Relaxed point defects in ScHf2N3 (P-3m1)

Each is one defect in a periodic cell, named by the atoms that it adds and removes. Nearby atoms may have rearranged, and its site needn't be the most stable one. Unless it was free, the lattice is the bulk crystal's, which may come from another functional.

One interstitial N atom (Hf24N37Sc12), relaxed in r2SCAN with the lattice free:
73
Lattice="-3.211 -5.5616 7.8612 -6.422 0 -7.8612 3.211 -5.5616 -7.8612" pbc="T T T"
N -3.494 -5.723 -11.703
Hf -3.217 -7.427 -10.464
Hf -4.837 -4.639 -10.464
Hf -1.604 -4.638 -10.432
N -4.829 -6.495 -9.193
N -1.608 -6.496 -9.203
N -3.211 -3.705 -9.203
Sc -4.82 -8.354 -7.879
Sc -3.218 -5.56 -7.855
Sc 0.002 -5.575 -7.855
Sc -4.822 -2.787 -7.868
N -4.815 -10.2 -6.855
N -6.417 -7.421 -6.528
N -3.21 -7.416 -6.522
N -0.018 -7.425 -6.53
N -4.811 -4.618 -6.53
N -1.604 -4.638 -6.55
N 1.605 -4.64 -6.522
N -6.421 -1.853 -6.528
N -3.206 -1.858 -6.522
Hf -6.428 -9.276 -5.266
Hf -3.209 -9.265 -5.266
Hf -4.827 -6.458 -5.269
Hf -1.618 -6.479 -5.254
Hf 1.584 -6.52 -5.269
Hf -6.432 -3.707 -5.257
Hf -3.191 -3.706 -5.254
Hf -0.003 -3.729 -5.254
Hf -4.809 -0.935 -5.266
N -4.815 -10.2 -4.552
N -8.01 -8.35 -3.946
N -1.616 -8.358 -3.946
N -6.419 -5.551 -3.928
N -0.016 -5.568 -3.932
N -3.203 -5.548 -3.932
N -4.819 -2.768 -3.946
N -1.593 -2.798 -3.932
N -4.81 -8.021 -3.842
N -2.93 -0.17 -3.842
Hf -1.593 -10.202 -2.603
Hf -6.424 -7.408 -2.603
Hf -3.199 -7.399 -2.603
Hf -0.017 -7.42 -2.618
Hf -8.026 -4.638 -2.635
Hf -4.806 -4.621 -2.618
Hf -1.604 -4.638 -2.592
Hf -3.198 -1.876 -2.603
Hf 0.012 -1.873 -2.618
N 0.005 -9.275 -1.363
N -8.026 -6.488 -1.363
N -6.424 -3.713 -1.363
N -3.204 -9.274 -1.342
N -4.811 -6.479 -1.331
N -1.602 -6.48 -1.324
N -3.2 -3.719 -1.324
N -0.01 -3.716 -1.324
N -1.594 -0.941 -1.331
Sc -4.806 -8.341 0.006
Sc -1.602 -8.338 -0.006
Sc -9.622 -5.565 -0.018
Sc -6.425 -5.557 -0.018
Sc -3.199 -5.563 -0.002
Sc -0.005 -5.557 -0.002
Sc -4.809 -2.789 -0.006
Sc -1.608 -2.794 -0.002
N -3.194 -7.433 1.331
N -4.818 -4.64 1.333
N -1.604 -4.638 1.319
Hf -4.779 -6.499 2.592
Hf -1.595 -6.485 2.604
Hf -3.208 -3.723 2.604
N -3.198 -5.573 3.933
N -1.616 -2.79 3.933
